Relaxed point defects in YTa3N6 (P21/m)

Each is one defect in a periodic cell, named by the atoms that it adds and removes. Nearby atoms may have rearranged, and its site needn't be the most stable one. Unless it was free, the lattice is the bulk crystal's, which may come from another functional.

One interstitial N atom (N49Ta24Y8, charge +4, atomic moments summing to 0.7 μB), loosely relaxed in r2SCAN:
81
Lattice="-5.8451 0 -8.4466 8.5314 -6.3012 0.0015 -8.5314 -6.3012 -0.0015" pbc="T T T"
Ta -8.601 -8.646 -8.389
Ta -8.604 -5.492 -8.402
Ta -0.011 -5.414 -8.365
Ta -8.534 -2.439 -8.356
N -5.587 -0.797 -8.415
N -7.132 -10.185 -8.053
N 1.58 -7.099 -8.148
N -7.139 -4.003 -8.062
N -7.209 -7.096 -7.995
N -10.691 -5.509 -7.728
N -2.157 -2.356 -7.725
N -1.991 -8.66 -7.527
N -1.995 -5.508 -7.529
Y -5.761 -8.654 -6.81
Y -5.767 -5.508 -6.82
Y 2.771 -5.469 -6.57
N -3.895 -10.225 -6.514
N -3.893 -3.93 -6.504
Y -5.739 -2.38 -6.535
N -3.912 -7.075 -6.427
N -3.802 -0.778 -6.391
N -8.733 -8.716 -6.23
N 0.231 -8.619 -6.237
N 0.213 -5.556 -6.247
N -8.724 -5.426 -6.249
Ta -11.133 -5.543 -5.701
Ta -2.59 -2.346 -5.702
Ta -2.761 -8.654 -5.589
Ta -2.765 -5.552 -5.605
Ta -8.334 -7.037 -5.192
N -6.317 -7.058 -5.016
Ta 0.269 -7.044 -4.955
Ta 0.191 -3.938 -4.959
N -6.263 -10.206 -4.922
N 2.293 -7.049 -4.867
Ta -8.332 -3.856 -4.935
N -6.257 -3.925 -4.881
N -1.844 -10.196 -4.565
N -1.832 -7.086 -4.599
N -1.84 -3.97 -4.573
N -10.356 -7.078 -4.512
N -3.992 -8.662 -3.865
N -3.99 -5.517 -3.854
N 4.537 -5.482 -3.874
N -3.99 -2.407 -3.863
N -8.104 -5.496 -3.616
N 0.437 -2.418 -3.579
Ta -6.068 -8.725 -3.472
Ta -6.067 -5.595 -3.513
N 0.461 -5.527 -3.456
N 0.467 -8.675 -3.448
Ta 2.51 -5.533 -3.386
Ta 2.499 -8.795 -3.333
Ta -3.04 -10.228 -2.78
Ta -3.13 -7.078 -2.809
Ta 5.209 -7.085 -2.751
Ta -3.023 -3.921 -2.793
Y -8.789 -7.085 -2.176
N -5.949 -7.094 -2.233
N 2.909 -7.102 -2.219
N -6.051 -4.061 -2.098
N 2.518 -3.849 -2.115
N -1.951 -11.797 -1.999
N -1.895 -8.676 -1.995
N -1.894 -5.517 -1.997
N -1.929 -2.39 -1.99
Y -0.03 -10.27 -1.621
Y -0.085 -7.085 -1.637
Y -0.021 -3.911 -1.63
N -3.749 -7.09 -0.908
N 4.779 -3.971 -0.855
N -3.753 -3.894 -0.866
N 4.876 -7.09 -0.734
N 1.382 -8.599 -0.366
N 1.383 -5.557 -0.363
N -7.614 -5.921 -0.345
N 0.937 -1.974 -0.323
Ta -5.693 -7.088 -0.162
Ta 2.796 -7.101 -0.057
Ta 2.851 -10.076 -0.001
Ta 2.842 -4.102 0.001

One interstitial N atom (N49Ta24Y8, charge -2, atomic moments summing to 0.8 μB), loosely relaxed in r2SCAN:
81
Lattice="-5.8451 0 -8.4466 8.5314 -6.3012 0.0015 -8.5314 -6.3012 -0.0015" pbc="T T T"
Ta -8.602 -5.49 -8.363
Ta -0.02 -5.477 -8.366
Ta -8.558 -2.337 -8.353
Ta -8.579 -8.628 -8.344
N -7.136 -10.259 -8.147
N -7.183 -7.077 -8.122
N 1.389 -7.091 -8.117
N -7.146 -3.935 -8.134
N -2.095 -2.428 -7.657
N -2.042 -8.665 -7.571
N -2.038 -5.496 -7.575
N -10.616 -5.419 -7.635
Y -5.815 -8.661 -6.796
Y -5.834 -5.485 -6.813
Y 2.737 -5.501 -6.795
Y -5.821 -2.349 -6.79
N -3.959 -10.202 -6.469
N -3.955 -7.057 -6.457
N -3.951 -3.926 -6.485
N -4.007 -0.757 -6.419
N -8.174 -8.816 -6.303
N -8.279 -5.374 -6.273
N 0.173 -8.64 -6.234
N -9.983 -7.216 -6.211
N 0.169 -5.518 -6.241
Ta -2.774 -8.742 -5.7
Ta -11.207 -5.639 -5.666
Ta -2.761 -5.525 -5.711
Ta -2.768 -2.326 -5.635
Ta -8.426 -7.084 -5.012
Ta 0.191 -7.055 -4.963
N -6.292 -7.036 -5.01
N 2.263 -7.034 -4.952
Ta -8.333 -3.918 -4.989
Ta 0.215 -3.918 -4.993
N -6.227 -10.223 -4.927
N -6.244 -3.887 -4.941
N -1.856 -10.244 -4.66
N -1.841 -3.896 -4.671
N -1.867 -7.071 -4.631
N -10.4 -7.021 -4.239
N -3.986 -8.662 -3.824
N -3.988 -5.499 -3.834
N 4.535 -5.474 -3.817
N -4.001 -2.386 -3.805
Ta -6.045 -8.781 -3.489
N 0.436 -8.639 -3.475
Ta -6.054 -5.646 -3.546
Ta 2.492 -5.621 -3.498
N -8.106 -5.526 -3.526
N 0.433 -5.543 -3.477
N 0.427 -2.351 -3.535
Ta 2.468 -8.796 -3.447
Ta -3.148 -7.043 -2.802
Ta 5.269 -7.046 -2.754
Ta -3.057 -10.203 -2.719
Ta -3.032 -3.897 -2.733
N -5.959 -7.098 -2.237
N 2.692 -7.1 -2.218
N -6.035 -3.98 -2.205
N 2.508 -3.933 -2.201
N -1.92 -11.786 -1.974
N -1.893 -8.677 -2.005
N -1.898 -5.508 -2.019
N -1.901 -2.396 -1.974
Y -0.004 -10.238 -1.674
Y -8.622 -7.074 -1.714
Y -0.047 -7.078 -1.662
Y 0.003 -3.921 -1.664
N -3.798 -7.084 -0.888
N 4.724 -3.951 -0.885
N -3.808 -3.92 -0.901
N 4.766 -7.089 -0.8
N 1.311 -8.61 -0.368
N -7.231 -5.525 -0.362
N 1.305 -5.534 -0.367
N 1.292 -2.321 -0.365
Ta 2.741 -10.246 -0.12
Ta -5.824 -7.114 -0.129
Ta 2.742 -7.111 -0.072
Ta 2.742 -3.98 -0.101

One interstitial Y atom (N48Ta24Y9, charge +3), loosely relaxed in r2SCAN:
81
Lattice="-5.8451 0 -8.4466 8.5314 -6.3012 0.0015 -8.5314 -6.3012 -0.0015" pbc="T T T"
Ta -8.572 -5.509 -8.367
Ta -0.036 -5.496 -8.362
Ta -8.769 -2.35 -8.394
N -7.159 -10.242 -8.064
N -7.153 -7.107 -8.072
N 1.331 -7.085 -8.111
N -7.188 -3.954 -8.124
N -10.524 -8.663 -7.929
N -2.161 -8.663 -7.631
N -10.566 -5.534 -7.642
N -2.038 -5.491 -7.645
Y -6.007 -2.369 -7.249
Y -5.751 -8.667 -6.823
Y 2.773 -5.553 -6.808
Y -5.761 -5.477 -6.802
N -3.885 -10.274 -6.474
N -3.888 -7.04 -6.478
N -3.774 -3.871 -6.538
N -3.784 -0.835 -6.531
N -8.598 -8.667 -6.241
N -0.101 -8.66 -6.223
N -8.502 -5.48 -6.225
N 0.006 -5.534 -6.217
Ta -2.031 -2.359 -5.974
Ta -11.184 -5.532 -5.751
Ta -2.646 -5.512 -5.751
Ta -2.603 -8.674 -5.67
Y -4.609 -2.371 -5.061
N -6.258 -10.219 -5.044
N -6.263 -7.084 -5.047
Ta 0.18 -7.062 -4.967
Ta -8.339 -3.898 -4.973
N 2.244 -7.125 -4.921
Ta -8.253 -6.987 -4.942
Ta 0.279 -3.98 -4.93
N -6.291 -3.878 -4.919
N -1.863 -10.263 -4.573
N -10.388 -7.174 -4.622
N -1.864 -7.057 -4.572
N -1.856 -3.843 -4.628
N -3.961 -8.666 -3.945
N 4.567 -5.615 -3.864
N -3.967 -5.408 -3.889
Ta -6.011 -8.687 -3.512
N 0.342 -8.674 -3.465
N -8.107 -5.557 -3.539
Ta 2.551 -5.567 -3.548
Ta -5.972 -5.5 -3.548
N 0.422 -5.485 -3.542
N 0.493 -2.376 -3.524
N -4.25 -2.371 -3.043
Ta -3.213 -10.241 -2.847
Ta 2.184 -8.674 -2.782
Ta -3.226 -7.048 -2.844
Ta 5.59 -7.075 -2.718
Ta -2.926 -3.911 -2.715
N -5.812 -7.086 -2.323
N 2.695 -3.946 -2.311
N 2.392 -6.848 -2.083
N -6.148 -4.186 -2.087
N -1.877 -11.849 -1.997
N -1.955 -8.671 -2.032
N -1.895 -5.5 -2.008
N -1.804 -2.363 -2.009
Y -8.49 -7.087 -1.71
Y 0.052 -3.935 -1.706
Y -0.146 -10.302 -1.645
Y -0.144 -7.019 -1.646
N 4.725 -7.083 -0.872
N -3.741 -7.007 -0.929
N 4.793 -4.025 -0.935
N -3.799 -3.946 -0.87
N 1.364 -8.66 -0.592
N 1.317 -2.355 -0.484
N -7.251 -5.598 -0.331
N 1.281 -5.424 -0.332
Ta -5.771 -7.075 -0.17
Ta 2.761 -3.968 -0.166
Ta 2.74 -10.307 -0.075
Ta -2.682 -8.654 -0.089
Ta 2.74 -7.038 -0.074

One interstitial Ta atom (N48Ta25Y8, charge +5), loosely relaxed in r2SCAN:
81
Lattice="-5.8451 0 -8.4466 8.5314 -6.3012 0.0015 -8.5314 -6.3012 -0.0015" pbc="T T T"
Ta -8.55 -8.646 -8.398
Ta -8.549 -5.497 -8.414
Ta -0.08 -5.49 -8.332
Ta -8.612 -2.348 -8.333
N -7.176 -10.232 -8.019
N -7.177 -7.092 -8.017
N 1.359 -7.092 -8.031
N -7.167 -3.961 -8.025
N -10.544 -5.514 -7.755
N -10.55 -8.657 -7.742
N -2.056 -8.646 -7.641
N -2.06 -5.534 -7.643
Y -5.841 -11.76 -6.901
Y -5.839 -2.42 -6.897
Y -5.722 -8.667 -6.805
Y -5.722 -5.525 -6.805
N -3.822 -0.781 -6.551
N -3.794 -10.259 -6.439
N -3.861 -7.084 -6.438
N -3.793 -3.915 -6.45
N -8.682 -8.683 -6.179
N -0.032 -8.634 -6.187
N -8.689 -5.489 -6.172
N -0.05 -5.526 -6.181
Ta -10.902 -5.377 -5.837
Ta -2.392 -2.507 -5.82
Ta -2.625 -8.642 -5.731
Ta -2.616 -5.551 -5.732
N -6.305 -7.077 -5.025
N 2.231 -7.054 -4.978
Ta -8.316 -3.908 -4.987
Ta 0.214 -3.898 -4.965
N -6.267 -10.239 -4.92
Ta -8.378 -7.059 -4.899
Ta 0.122 -7.053 -4.947
N -6.267 -3.908 -4.93
N -10.497 -7.081 -4.655
Ta 4.129 -7.077 -4.73
N -1.806 -10.21 -4.542
N -1.853 -7.088 -4.528
N -1.806 -3.963 -4.537
N -3.967 -8.687 -3.854
N -3.966 -5.497 -3.863
N 4.522 -5.52 -3.677
N -3.983 -2.367 -3.741
Ta -6.036 -8.675 -3.565
Ta -6.031 -5.588 -3.556
N 0.403 -8.686 -3.468
N -8.093 -5.569 -3.502
N 0.397 -5.521 -3.462
N 0.431 -2.335 -3.505
Ta 2.353 -8.841 -3.288
Ta 2.337 -5.409 -3.207
Ta -3.057 -10.144 -2.777
Ta -3.184 -7.084 -2.817
Ta -3.069 -4.022 -2.78
Ta -2.729 -0.777 -2.512
N -5.887 -7.09 -2.262
N 2.509 -7.123 -2.23
N -5.988 -4.08 -2.187
N 2.536 -3.793 -2.173
N -1.892 -8.683 -1.986
N -1.898 -5.505 -1.991
N -1.787 -11.8 -1.932
N -1.803 -2.379 -1.941
Y -0.026 -10.258 -1.632
Y -8.39 -7.084 -1.596
Y -0.088 -7.095 -1.644
Y -0.035 -3.904 -1.622
N -3.728 -7.094 -0.909
N 4.727 -7.091 -0.895
N 4.768 -3.986 -0.9
N -3.758 -3.891 -0.901
N 1.323 -8.677 -0.37
N 1.332 -5.499 -0.408
N -7.211 -5.522 -0.332
N 1.322 -2.34 -0.331
Ta -5.723 -7.098 -0.179
Ta 2.761 -10.234 -0.111
Ta 2.736 -7.106 -0.144
Ta 2.769 -3.961 -0.104

N in place of one Y atom (N49Ta24Y7, charge +2), loosely relaxed in r2SCAN:
80
Lattice="-5.8451 0 -8.4466 8.5314 -6.3012 0.0015 -8.5314 -6.3012 -0.0015" pbc="T T T"
Ta -8.576 -8.617 -8.379
Ta -8.64 -5.567 -8.367
Ta -0.16 -5.303 -8.413
Ta -8.616 -2.581 -8.442
N -7.288 -10.125 -8.073
N -5.777 -12.322 -8.031
N -7.249 -7.087 -7.963
N -7.207 -4.035 -8.032
N -10.755 -5.533 -7.757
N 1.818 -6.668 -7.749
N -2.128 -5.461 -7.685
N -2.064 -2.432 -7.697
N -2.049 -8.658 -7.61
Y -5.757 -8.857 -6.786
Y -5.723 -5.553 -6.773
Y -5.617 -2.351 -6.593
N -3.794 -10.205 -6.43
N -3.837 -7.07 -6.42
N -3.822 -3.937 -6.388
N -3.716 -0.869 -6.404
N 0.148 -8.613 -6.278
N -8.853 -5.477 -6.189
N -0.232 -5.52 -6.197
N -8.799 -8.673 -6.133
Ta -2.7 -8.649 -5.662
Ta -11.175 -5.536 -5.732
Ta -2.586 -5.527 -5.719
Ta -2.527 -2.371 -5.666
N -6.338 -7.077 -4.984
Ta -8.395 -7.045 -5.039
Ta 0.213 -7.047 -4.991
Ta 0.198 -3.958 -4.973
Ta -8.326 -3.857 -5.02
N -6.298 -10.203 -4.941
N 2.273 -7.139 -4.889
N -6.284 -3.95 -4.93
N -1.821 -10.179 -4.491
N -1.806 -7.105 -4.544
N -10.382 -7.092 -4.419
N -1.805 -3.978 -4.437
N 4.608 -5.509 -3.869
N -4.004 -8.639 -3.841
N -3.995 -5.534 -3.819
N -3.969 -2.406 -3.804
Ta 2.542 -5.549 -3.732
N 0.453 -8.665 -3.496
Ta -6.1 -5.57 -3.478
N -8.129 -5.513 -3.523
N 0.484 -5.541 -3.504
N 0.415 -2.398 -3.497
Ta -6.082 -8.711 -3.432
Ta 2.491 -8.716 -3.346
Ta -3.144 -10.225 -2.875
Ta -3.106 -4.017 -2.88
Ta -3.025 -7.092 -2.777
Ta 5.28 -7.091 -2.697
N -6.121 -7.075 -2.158
N 2.858 -7.068 -2.236
N 2.55 -3.955 -2.241
N -6.072 -4.023 -2.135
N -1.887 -8.633 -1.983
N -1.887 -5.55 -1.968
N -1.91 -11.823 -1.886
Y -8.615 -7.148 -1.927
N -1.888 -2.332 -1.857
Y -0.152 -10.174 -1.762
Y -0.07 -3.942 -1.66
Y -0.022 -7.062 -1.642
N -3.83 -10.216 -0.937
N -3.818 -7.093 -0.932
N -3.803 -3.957 -0.892
N 4.9 -7.093 -0.693
N 1.306 -8.635 -0.359
N 1.292 -5.546 -0.376
N 1.222 -2.348 -0.298
N 0.964 -11.792 -0.16
Ta 2.671 -3.98 -0.168
Ta -5.722 -7.256 -0.065
Ta 2.805 -7.06 -0.104
Ta 2.774 -10.108 -0.013

N in place of one Y atom (N49Ta24Y7, charge -2), loosely relaxed in r2SCAN:
80
Lattice="-5.8451 0 -8.4466 8.5314 -6.3012 0.0015 -8.5314 -6.3012 -0.0015" pbc="T T T"
Ta -8.615 -8.618 -8.386
Ta 0.003 -5.404 -8.361
Ta -8.642 -2.462 -8.413
Ta -8.552 -5.529 -8.281
N -7.28 -10.07 -8.119
N -7.181 -3.963 -8.087
N 1.273 -7.221 -8.042
N -7.187 -7.13 -8.048
N -10.601 -8.688 -7.665
N -2.049 -5.518 -7.707
N -2.055 -8.661 -7.638
N 1.948 -6.306 -7.549
N -10.557 -5.507 -7.469
Y -5.783 -8.86 -6.796
Y -5.763 -5.51 -6.752
Y -5.693 -2.258 -6.731
N -3.875 -10.153 -6.41
N -3.835 -7.067 -6.437
N -3.815 -3.95 -6.442
N -3.849 -0.879 -6.407
N 0.016 -8.628 -6.226
N -8.298 -5.474 -6.219
N -0.213 -5.5 -6.157
N -8.69 -8.657 -6.148
Ta -2.599 -5.509 -5.759
Ta -3.069 -11.844 -5.69
Ta -2.608 -8.658 -5.721
Ta -2.516 -2.341 -5.683
N -6.261 -7.076 -4.964
Ta -8.334 -7.023 -5.03
N -6.247 -3.865 -4.976
N -6.327 -10.193 -4.913
N 2.219 -7.103 -4.898
Ta 0.147 -7.038 -4.949
Ta -8.31 -3.886 -4.947
Ta 0.179 -3.927 -4.923
N -1.84 -10.232 -4.57
N -10.357 -6.997 -4.627
N -1.84 -7.096 -4.541
N -1.859 -3.922 -4.471
N -3.959 -5.516 -3.853
N -3.993 -8.657 -3.823
N -3.95 -2.311 -3.836
N 4.543 -5.504 -3.74
Ta 2.483 -5.616 -3.601
N 0.434 -8.713 -3.46
Ta 2.505 -8.704 -3.456
Ta -6.01 -5.613 -3.49
N -8.059 -5.489 -3.499
N 0.402 -5.517 -3.498
N 0.423 -2.354 -3.464
Ta -6.068 -8.78 -3.448
Ta -3.107 -10.111 -2.871
Ta -3.244 -3.903 -2.846
Ta -3.034 -7.002 -2.725
Ta 5.582 -7.045 -2.668
N -5.753 -3.946 -2.259
N -5.98 -7.104 -2.228
N 2.438 -7.065 -2.213
N 2.5 -3.958 -2.19
N -1.894 -8.629 -2.014
N -1.877 -5.555 -1.972
N -1.769 -11.903 -1.857
N -1.868 -2.336 -1.933
Y -8.407 -7.088 -1.752
Y -0.05 -10.237 -1.618
Y -0.003 -7.084 -1.638
Y -0.069 -3.928 -1.636
N 4.66 -7.117 -0.963
N -3.769 -10.266 -0.943
N -3.833 -7.023 -0.886
N -3.753 -4 -0.85
N -7.103 -5.488 -0.455
N 1.305 -8.723 -0.352
N 1.276 -5.514 -0.323
N 1.27 -2.301 -0.329
Ta 2.749 -10.302 -0.074
Ta -5.776 -7.076 -0.073
Ta 2.737 -7.105 -0.128
Ta 2.75 -3.967 -0.132

N in place of one Y atom (N49Ta24Y7, charge -4), loosely relaxed in r2SCAN:
80
Lattice="-5.8451 0 -8.4466 8.5314 -6.3012 0.0015 -8.5314 -6.3012 -0.0015" pbc="T T T"
Ta -8.602 -8.625 -8.363
Ta 0.075 -5.443 -8.388
Ta -8.618 -2.39 -8.433
Ta -8.516 -5.496 -8.242
N -7.251 -10.06 -8.1
N -7.159 -3.914 -8.066
N 1.159 -7.292 -8.042
N -7.144 -7.116 -8.042
N 1.995 -6.254 -7.853
N -2.056 -8.6 -7.67
N -2.04 -5.531 -7.709
N -2.06 -2.402 -7.636
N -10.513 -5.495 -7.413
Y -5.747 -8.825 -6.792
Y -5.708 -2.181 -6.796
Y -5.765 -5.487 -6.702
N -3.841 -7.063 -6.452
N -3.838 -3.953 -6.454
N -3.839 -10.139 -6.438
N -3.855 -0.855 -6.439
N -8.249 -5.504 -6.17
N -0.196 -5.522 -6.16
N -0.248 -8.699 -6.085
N -8.644 -8.634 -6.14
Ta -2.624 -5.529 -5.775
Ta -3.084 -11.838 -5.687
Ta -2.526 -8.678 -5.7
Ta -2.535 -2.356 -5.658
Ta 0.112 -7.062 -4.956
Ta 0.166 -3.956 -4.971
N -6.284 -3.813 -4.999
N -6.335 -10.185 -4.931
Ta -8.311 -7.057 -4.932
N -6.251 -7.067 -4.914
N 2.167 -7.104 -4.935
Ta -8.34 -3.932 -4.906
N -10.365 -6.994 -4.649
N -1.853 -10.279 -4.521
N -1.87 -7.073 -4.496
N -1.866 -3.928 -4.513
N -3.973 -8.683 -3.861
N -3.989 -5.517 -3.893
N -3.958 -2.303 -3.899
N 4.507 -5.521 -3.764
Ta 2.452 -5.621 -3.594
Ta -6.068 -8.795 -3.47
Ta 2.493 -8.694 -3.518
N 0.378 -5.504 -3.501
N 0.431 -8.731 -3.401
Ta -5.991 -5.62 -3.365
N -8.038 -5.513 -3.417
N 0.435 -2.329 -3.438
Ta -3.134 -10.151 -2.838
Ta -3.279 -3.906 -2.8
Ta 5.585 -7.076 -2.714
Ta -3.165 -7.028 -2.724
N -5.621 -3.887 -2.311
N -5.735 -7.173 -2.236
N 2.385 -7.048 -2.231
N 2.521 -3.981 -2.202
N -1.941 -8.631 -1.998
N -1.928 -5.54 -1.974
N -1.925 -2.421 -2.018
N -1.831 -11.871 -1.927
Y -0.062 -7.078 -1.659
Y -0.075 -3.924 -1.66
Y -0.056 -10.227 -1.573
Y -8.48 -7.053 -1.553
N 4.621 -7.105 -1.038
N -3.765 -10.253 -0.908
N -3.763 -7.008 -0.798
N -3.754 -4.04 -0.825
N -6.922 -5.483 -0.599
N 1.311 -8.733 -0.362
N 1.3 -2.293 -0.353
N 1.261 -5.491 -0.322
Ta 2.709 -7.097 -0.152
Ta 2.814 -10.284 -0.064
Ta 2.749 -3.975 -0.117
Ta -5.7 -7.053 -0.045

N in place of one Y atom (N49Ta24Y7, charge +1, atomic moments summing to 0.7 μB), loosely relaxed in r2SCAN:
80
Lattice="-5.8451 0 -8.4466 8.5314 -6.3012 0.0015 -8.5314 -6.3012 -0.0015" pbc="T T T"
Ta -8.601 -8.619 -8.389
Ta -8.616 -5.577 -8.36
Ta -0.136 -5.337 -8.382
Ta -8.619 -2.569 -8.44
N -7.296 -10.106 -8.084
N -7.239 -7.101 -7.984
N -7.203 -4.048 -8.048
N -5.799 -12.085 -7.894
N 1.843 -6.655 -7.931
N -10.722 -5.539 -7.727
N -2.118 -5.476 -7.672
N -2.079 -2.411 -7.706
N -2.06 -8.687 -7.592
Y -5.798 -8.875 -6.797
Y -5.724 -5.544 -6.773
Y -5.668 -2.294 -6.647
N -3.825 -10.223 -6.418
N -3.859 -7.071 -6.425
N -3.82 -3.926 -6.402
N -3.729 -0.871 -6.395
N 0.222 -8.606 -6.3
N -8.805 -5.487 -6.183
N -0.226 -5.499 -6.187
N -8.783 -8.667 -6.138
Ta -2.773 -8.665 -5.658
Ta -11.195 -5.547 -5.726
Ta -2.582 -5.536 -5.706
Ta -2.551 -2.376 -5.693
N -6.343 -7.071 -4.981
Ta -8.415 -7.034 -4.995
Ta 0.217 -7.039 -5.006
Ta -8.318 -3.843 -5.024
N -6.307 -10.193 -4.917
N 2.279 -7.132 -4.89
N -6.278 -3.944 -4.94
Ta 0.189 -3.929 -4.945
N -1.803 -7.113 -4.565
N -1.828 -10.181 -4.523
N -10.396 -7.09 -4.422
N -1.816 -3.975 -4.443
N 4.594 -5.508 -3.857
N -4.011 -8.652 -3.83
N -3.989 -5.537 -3.824
N -3.969 -2.402 -3.802
Ta 2.537 -5.561 -3.716
N 0.456 -8.675 -3.505
Ta -6.095 -5.592 -3.492
N -8.128 -5.51 -3.512
N 0.473 -5.548 -3.505
N 0.405 -2.393 -3.478
Ta -6.082 -8.727 -3.419
Ta 2.5 -8.728 -3.367
Ta -3.11 -10.244 -2.855
Ta -3.116 -4.013 -2.875
Ta -3.026 -7.102 -2.775
Ta 5.301 -7.095 -2.701
N -6.089 -7.071 -2.17
N 2.825 -7.076 -2.228
N 2.526 -3.954 -2.221
N -6.05 -4.013 -2.143
N -1.881 -8.642 -1.991
N -1.888 -5.556 -1.974
N -1.915 -11.807 -1.913
N -1.895 -2.345 -1.866
Y -8.594 -7.123 -1.83
Y -0.098 -10.191 -1.729
Y -0.008 -7.068 -1.644
Y -0.072 -3.941 -1.65
N -3.823 -10.239 -0.927
N -3.827 -7.092 -0.938
N -3.802 -3.965 -0.878
N 4.895 -7.098 -0.697
N 1.302 -8.639 -0.354
N 1.289 -5.551 -0.365
N 1.232 -2.355 -0.31
N -7.494 -5.562 -0.238
Ta 2.686 -3.986 -0.159
Ta -5.754 -7.219 -0.086
Ta 2.805 -7.08 -0.09
Ta 2.752 -10.166 -0.03

N in place of one Y atom (N49Ta24Y7, charge -1, atomic moments summing to 0.7 μB), loosely relaxed in r2SCAN:
80
Lattice="-5.8451 0 -8.4466 8.5314 -6.3012 0.0015 -8.5314 -6.3012 -0.0015" pbc="T T T"
Ta -8.614 -8.608 -8.392
Ta -0.202 -5.31 -8.432
Ta -8.613 -2.491 -8.404
Ta -8.555 -5.532 -8.295
N -7.338 -10.152 -8.091
N -7.151 -3.952 -8.092
N -7.197 -7.152 -8.044
N 1.452 -6.876 -8.011
N -10.601 -8.692 -7.682
N -2.152 -5.476 -7.705
N -2.044 -8.672 -7.598
N -10.563 -5.522 -7.49
N 2.346 -6.348 -7.422
Y -5.81 -8.892 -6.807
Y -5.763 -5.545 -6.756
Y -5.669 -2.33 -6.682
N -3.903 -10.182 -6.416
N -3.86 -7.079 -6.434
N -3.833 -3.927 -6.415
N -3.823 -0.894 -6.395
N 0.17 -8.617 -6.262
N -8.294 -5.471 -6.232
N -0.263 -5.501 -6.197
N -8.712 -8.648 -6.148
Ta -3.047 -11.851 -5.698
Ta -2.7 -8.66 -5.719
Ta -2.594 -5.498 -5.723
Ta -2.516 -2.346 -5.703
N -6.278 -7.095 -4.964
Ta -8.351 -7.004 -5.017
Ta 0.166 -7.019 -4.987
Ta -8.288 -3.86 -4.976
N -6.337 -10.206 -4.921
N 2.234 -7.125 -4.876
N -6.238 -3.907 -4.947
Ta 0.167 -3.915 -4.941
N -1.825 -10.23 -4.611
N -1.83 -7.119 -4.555
N -10.369 -7.012 -4.562
N -1.859 -3.934 -4.458
N -3.951 -5.533 -3.874
N -3.996 -8.673 -3.816
N 4.54 -5.49 -3.776
N -3.947 -2.317 -3.826
Ta 2.481 -5.584 -3.619
N 0.453 -8.723 -3.458
Ta -6.023 -5.603 -3.503
N -8.07 -5.503 -3.494
N 0.413 -5.543 -3.515
N 0.407 -2.37 -3.473
Ta -6.08 -8.769 -3.448
Ta 2.501 -8.69 -3.413
Ta -3.01 -10.138 -2.892
Ta -3.061 -7.03 -2.759
Ta -3.239 -3.92 -2.825
Ta 5.437 -7.052 -2.699
N -5.707 -3.971 -2.259
N -5.976 -7.12 -2.23
N 2.598 -7.06 -2.197
N 2.426 -3.975 -2.206
N -1.885 -8.651 -2.002
N -1.898 -5.551 -1.977
N -1.868 -11.84 -1.918
N -1.907 -2.33 -1.921
Y -8.469 -7.097 -1.779
Y -0.096 -3.939 -1.666
Y -0.05 -10.258 -1.615
Y -0.007 -7.088 -1.638
N -3.864 -10.211 -0.993
N -3.819 -7.026 -0.891
N 4.79 -7.096 -0.791
N -3.75 -3.978 -0.812
N -7.101 -5.491 -0.473
N 1.31 -8.724 -0.369
N 1.248 -5.536 -0.339
N 1.25 -2.307 -0.328
Ta 2.661 -3.938 -0.154
Ta 2.746 -10.3 -0.065
Ta -5.78 -7.086 -0.093
Ta 2.758 -7.11 -0.088

N in place of one Y atom (N49Ta24Y7, charge -3, atomic moments summing to 0.7 μB), loosely relaxed in r2SCAN:
80
Lattice="-5.8451 0 -8.4466 8.5314 -6.3012 0.0015 -8.5314 -6.3012 -0.0015" pbc="T T T"
Ta -8.605 -8.623 -8.377
Ta 0.033 -5.431 -8.379
Ta -8.643 -2.421 -8.427
Ta -8.537 -5.514 -8.26
N -7.269 -10.066 -8.108
N -7.179 -3.937 -8.071
N 1.181 -7.276 -8.035
N -7.17 -7.125 -8.045
N -2.057 -8.626 -7.669
N 1.971 -6.301 -7.702
N -2.038 -5.528 -7.714
N -2.062 -2.395 -7.651
N -10.529 -5.505 -7.434
Y -5.76 -8.844 -6.792
Y -5.704 -2.217 -6.773
Y -5.765 -5.496 -6.729
N -3.847 -10.136 -6.421
N -3.824 -7.066 -6.442
N -3.82 -3.956 -6.446
N -3.853 -0.867 -6.421
N -8.269 -5.49 -6.194
N -0.208 -5.502 -6.156
N -0.167 -8.664 -6.143
N -8.671 -8.645 -6.142
Ta -2.608 -5.515 -5.771
Ta -3.082 -11.837 -5.69
Ta -2.539 -8.663 -5.72
Ta -2.525 -2.349 -5.672
Ta -8.327 -7.034 -4.989
Ta 0.131 -7.04 -4.959
N -6.267 -3.827 -5.001
N -6.333 -10.185 -4.923
N -6.253 -7.069 -4.94
N 2.19 -7.1 -4.919
Ta -8.326 -3.902 -4.92
Ta 0.17 -3.931 -4.935
N -10.36 -6.991 -4.64
N -1.847 -10.256 -4.542
N -1.846 -7.079 -4.517
N -1.867 -3.922 -4.487
N -3.969 -5.523 -3.863
N -3.954 -2.304 -3.872
N -3.986 -8.659 -3.828
N 4.529 -5.509 -3.743
Ta 2.469 -5.629 -3.597
Ta -6.068 -8.797 -3.456
Ta 2.503 -8.709 -3.494
N -8.049 -5.499 -3.458
N 0.393 -5.51 -3.497
N 0.436 -8.73 -3.427
Ta -6.004 -5.633 -3.437
N 0.423 -2.344 -3.445
Ta -3.12 -10.118 -2.861
Ta -3.274 -3.896 -2.826
Ta 5.604 -7.057 -2.696
Ta -3.059 -7.001 -2.722
N -5.679 -3.922 -2.296
N -5.931 -7.137 -2.221
N 2.405 -7.058 -2.224
N 2.505 -3.969 -2.191
N -1.904 -8.631 -2.006
N -1.889 -5.549 -1.969
N -1.899 -2.379 -1.973
N -1.777 -11.9 -1.876
Y -8.42 -7.079 -1.663
Y -0.053 -10.232 -1.595
Y -0.018 -7.084 -1.647
Y -0.073 -3.931 -1.641
N 4.636 -7.11 -1.02
N -3.764 -10.26 -0.932
N -3.81 -7.018 -0.858
N -3.756 -4.027 -0.842
N -7.004 -5.475 -0.509
N 1.309 -8.73 -0.357
N 1.268 -5.504 -0.319
N 1.284 -2.304 -0.331
Ta 2.778 -10.295 -0.069
Ta -5.739 -7.062 -0.059
Ta 2.727 -7.097 -0.147
Ta 2.754 -3.969 -0.126
